Relaxed structures from a DFT study of interstitial H in amorphous In-Zn oxide (In:Zn = 2:1)

They can include metastable forms and reference structures, such as a clean host or a free molecule. Learned potentials proposed many of the starting structures, and made any amorphous part.

A periodic cell (HIn48O96Zn24, charge -1), relaxed in r2SCAN:
169
Lattice="13.0295 0 0 0 13.0295 0 0 0 13.0295" pbc="T T T"
In 9.103 6.275 0.083
O 0.412 11.784 0.125
O 0.201 2.242 0.237
O 9.467 2.672 0.304
O 11.027 5.316 0.325
O 6.978 6.209 0.421
O 0.415 6.751 0.586
In 7.71 1.618 0.762
In 2.195 2.204 0.782
Zn 1.735 5.281 0.76
O 3.196 6.634 0.835
O 10.189 7.983 0.814
O 8.128 9.751 0.988
In 12.311 10.307 1.02
O 4.309 1.902 1.066
O 5.393 10.393 1.081
Zn 2.102 11.854 1.076
In 12.427 0.528 1.243
In 6.542 8.288 1.161
Zn 4.843 13.009 1.335
In 1.772 8.273 1.474
In 7.012 4.504 1.611
O 6.899 12.754 1.603
In 10.75 3.686 1.654
In 11.732 6.807 1.797
O 1.557 0.538 1.962
O 2.306 3.952 1.995
O 8.981 5.034 2.146
O 11.45 11.843 2.054
O 12.787 8.785 2.3
O 2.32 10.275 2.3
O 11.508 1.96 2.536
O 6.811 2.503 2.483
Zn 9.272 8.986 2.48
Zn 4.784 2.829 2.696
O 5.073 8.144 2.739
In 3.937 6.372 2.753
O 5.365 4.786 2.85
O 11.881 4.988 2.932
O 7.806 7.749 2.946
In 4.429 10.299 2.947
O 4.284 12.433 3.079
O 2.143 7.343 3.355
O 10.525 7.64 3.427
In 7.599 11.83 3.441
O 9.007 0.423 3.455
Zn 2.703 0.42 3.587
Zn 10.488 11.937 3.663
Zn 2.323 3.823 3.915
In 9.042 6.175 3.927
O 9.24 10.455 3.923
O 3.425 2.231 3.975
O 6.241 10.412 4.164
Zn 1.757 10.682 4.168
In 10.557 1.711 4.361
In 7.425 1.82 4.381
In 12.114 8.589 4.384
In 6.47 8.259 4.497
O 8.983 3.12 4.592
O 3.569 5.39 4.64
O 1.595 12.502 4.863
In 12.202 4.755 4.966
O 3.622 10.387 4.977
In 5.548 4.955 5.106
O 7.218 6.166 5.056
O 11.361 12.938 5.072
O 0.542 9.711 5.232
O 6.89 12.974 5.159
In 1.841 6.524 5.258
O 12.791 6.795 5.295
O 5.908 2.939 5.394
H 4.88 7.927 5.413
O 1.272 4.387 5.455
Zn 5.224 11.752 5.475
O 10.251 5.638 5.602
Zn 0.097 0.364 5.671
Zn 4.27 1.888 5.666
O 11.498 2.99 5.749
Zn 9.235 9.745 5.879
O 11.007 9.023 6.146
O 4.137 0.11 6.301
O 7.693 8.521 6.26
In 9.573 3.772 6.518
In 3.473 9.12 6.575
Zn 2.483 12.246 6.632
O 1.078 1.63 6.77
In 11.244 7.02 7.037
Zn 10.701 12.535 6.996
O 9.407 1.012 7.058
O 2.435 7.337 7.082
O 7.734 4.354 7.221
O 5.403 5.548 7.219
In 12.962 10.078 7.235
O 9.188 11.223 7.19
In 7.623 12.819 7.214
In 1.951 3.49 7.334
In 7.482 6.421 7.287
O 2.086 10.454 7.422
O 5.948 11.323 7.391
O 12.608 12.174 7.384
O 3.922 2.739 7.474
Zn 6.55 9.461 7.463
In 5.989 3.429 7.788
O 12.655 5.434 7.766
O 6.409 1.369 7.951
O 9.398 6.83 8.023
O 4.875 8.585 7.984
O 12.649 8.207 8.144
Zn 4.382 0.811 8.169
O 10.165 3.715 8.465
Zn 1.005 6.654 8.497
In 4.128 6.655 8.468
In 0.623 0.729 8.616
Zn 9.98 1.768 8.726
O 2.608 5.16 8.714
O 2.57 12.907 8.694
In 12.136 3.802 8.919
O 11.883 1.637 9.293
O 1.143 2.992 9.296
O 7.25 9.631 9.263
In 9.11 10.759 9.339
Zn 2.14 10.858 9.307
O 7.712 12.444 9.398
O 6.831 6.54 9.631
In 5.749 11.384 9.571
O 0.317 10.378 9.779
O 6.177 3.288 9.897
O 10.702 12.084 9.864
In 9.24 6.904 10.04
O 10.088 9.053 9.984
O 5.002 0.345 10.054
In 6.927 1.339 10.123
In 12.171 8.603 10.217
O 9.026 1.901 10.417
O 0.744 7.142 10.433
O 3.87 7.401 10.407
O 3.653 10.946 10.407
In 2.634 4.026 10.529
In 6.405 8.37 10.698
O 0.887 0.27 10.76
O 11.129 6.87 10.948
In 3.087 0.106 10.961
O 11.685 3.819 11.025
In 6.657 4.876 11.121
Zn 2.215 8.043 11.147
In 12.43 11.737 11.152
In 9.536 0.077 11.333
In 12.624 1.929 11.335
O 8.751 5.116 11.318
Zn 9.738 3.438 11.463
O 6.057 10.523 11.454
O 4.484 4.752 11.591
O 3.089 2.204 11.665
O 8.271 7.852 11.703
In 12.564 5.676 11.819
O 8.903 11.169 11.791
O 1.353 4.647 12.001
O 7.45 0.434 12.095
O 11.728 9.849 12.115
Zn 4.241 6.567 12.227
In 9.662 9.316 12.247
O 11.388 0.391 12.268
Zn 4.786 2.923 12.445
In 4.157 10.177 12.384
O 5.311 8.172 12.473
O 2.311 9.183 12.65
O 6.643 3.354 12.84
O 3.597 12.294 12.904
In 7.167 11.383 13.006

A periodic cell (HIn48O96Zn24, charge -1), relaxed in HSE06:
169
Lattice="13.0295 0 0 0 13.0295 0 0 0 13.0295" pbc="T T T"
In 9.097 6.29 0.077
O 0.405 11.781 0.128
O 0.23 2.211 0.212
O 9.441 2.691 0.322
O 11.005 5.324 0.321
O 7.012 6.245 0.476
O 0.407 6.745 0.592
In 7.688 1.635 0.75
In 2.201 2.184 0.784
Zn 1.736 5.274 0.754
O 3.204 6.618 0.841
O 10.177 7.986 0.809
O 8.1 9.73 0.986
In 12.313 10.316 1.028
O 4.31 1.903 1.055
O 5.371 10.399 1.077
Zn 2.097 11.842 1.073
In 12.43 0.535 1.239
In 6.532 8.29 1.169
Zn 4.837 12.998 1.33
In 1.773 8.261 1.477
In 7.019 4.517 1.618
O 6.905 12.75 1.602
In 10.719 3.708 1.662
In 11.721 6.814 1.778
O 1.556 0.534 1.96
O 2.284 3.926 1.984
O 11.478 11.854 2.062
O 8.974 5.029 2.183
O 12.787 8.786 2.288
O 2.322 10.261 2.304
O 11.489 1.975 2.507
O 6.818 2.506 2.48
Zn 9.255 8.991 2.484
Zn 4.788 2.835 2.684
O 5.076 8.151 2.731
O 5.37 4.794 2.844
In 3.952 6.384 2.753
O 11.877 5 2.914
In 4.426 10.298 2.945
O 7.8 7.767 2.989
O 4.27 12.418 3.067
O 2.153 7.328 3.351
O 10.532 7.637 3.407
O 9.001 0.422 3.461
In 7.591 11.842 3.45
Zn 2.702 0.418 3.585
Zn 10.478 11.955 3.647
Zn 2.334 3.812 3.907
In 9.039 6.202 3.93
O 9.227 10.474 3.915
O 3.441 2.225 3.976
O 6.234 10.421 4.162
Zn 1.764 10.672 4.176
In 10.564 1.72 4.336
In 7.427 1.819 4.374
In 12.118 8.556 4.377
In 6.46 8.268 4.512
O 8.986 3.083 4.621
O 3.58 5.383 4.625
In 12.205 4.768 4.937
O 1.604 12.496 4.869
O 3.627 10.346 4.982
In 5.551 4.965 5.109
O 7.227 6.152 5.065
O 11.358 12.96 5.063
In 1.854 6.502 5.248
O 0.503 9.726 5.213
O 6.9 12.983 5.166
O 12.812 6.781 5.288
O 5.923 2.955 5.387
H 4.892 7.862 5.384
O 1.281 4.38 5.459
Zn 5.234 11.739 5.491
O 10.255 5.649 5.591
Zn 0.1 0.351 5.671
Zn 4.301 1.881 5.66
O 11.501 3.014 5.7
Zn 9.226 9.73 5.875
O 10.986 8.977 6.111
O 4.147 0.103 6.302
O 7.672 8.515 6.273
In 9.589 3.79 6.503
In 3.444 9.117 6.589
Zn 2.482 12.266 6.643
O 1.076 1.617 6.784
In 11.236 7.021 7.043
Zn 10.693 12.524 6.973
O 9.403 0.977 7.092
O 2.426 7.329 7.061
O 7.754 4.35 7.233
O 5.417 5.538 7.23
In 12.968 10.08 7.207
O 9.186 11.203 7.198
In 7.626 12.812 7.224
In 1.97 3.47 7.329
In 7.49 6.407 7.279
O 2.075 10.458 7.423
O 5.958 11.326 7.413
O 12.601 12.155 7.385
O 3.939 2.738 7.46
Zn 6.536 9.454 7.489
In 6.013 3.417 7.778
O 12.619 5.466 7.804
O 4.858 8.557 7.947
O 6.422 1.363 7.953
O 9.392 6.825 8.033
O 12.623 8.247 8.134
Zn 4.393 0.812 8.167
O 10.196 3.694 8.43
In 4.126 6.643 8.468
Zn 0.991 6.668 8.494
In 0.617 0.729 8.622
Zn 9.99 1.766 8.736
O 2.619 5.148 8.702
O 2.562 12.916 8.699
In 12.143 3.81 8.932
O 11.898 1.64 9.304
O 1.141 3.014 9.271
O 7.244 9.639 9.284
In 9.114 10.762 9.335
Zn 2.131 10.881 9.31
O 7.714 12.434 9.407
In 5.758 11.392 9.592
O 6.829 6.547 9.653
O 0.331 10.375 9.836
O 6.21 3.273 9.881
O 10.694 12.068 9.902
In 9.254 6.901 10.043
O 10.086 9.067 9.992
O 5.005 0.346 10.052
In 6.939 1.327 10.119
In 12.162 8.62 10.211
O 9.034 1.888 10.43
O 0.722 7.17 10.419
O 3.831 7.383 10.395
O 3.662 10.952 10.403
In 2.618 4.035 10.523
In 6.449 8.374 10.723
O 0.886 0.268 10.754
O 11.134 6.878 10.94
In 3.092 0.117 10.96
O 11.691 3.816 11.028
In 6.659 4.864 11.085
Zn 2.196 8.055 11.144
In 12.431 11.736 11.17
In 9.535 0.069 11.35
In 12.611 1.915 11.336
O 8.74 5.123 11.321
Zn 9.73 3.439 11.479
O 6.06 10.535 11.467
O 4.496 4.756 11.559
O 3.083 2.217 11.653
O 8.299 7.853 11.693
In 12.553 5.687 11.818
O 8.908 11.182 11.848
O 1.349 4.688 11.976
O 7.448 0.448 12.099
O 11.717 9.856 12.138
Zn 4.235 6.574 12.212
In 9.666 9.325 12.248
O 11.383 0.396 12.275
Zn 4.776 2.948 12.444
In 4.16 10.182 12.376
O 5.329 8.169 12.457
O 2.339 9.167 12.668
O 6.634 3.389 12.852
O 3.584 12.295 12.891
In 7.165 11.377 13.023
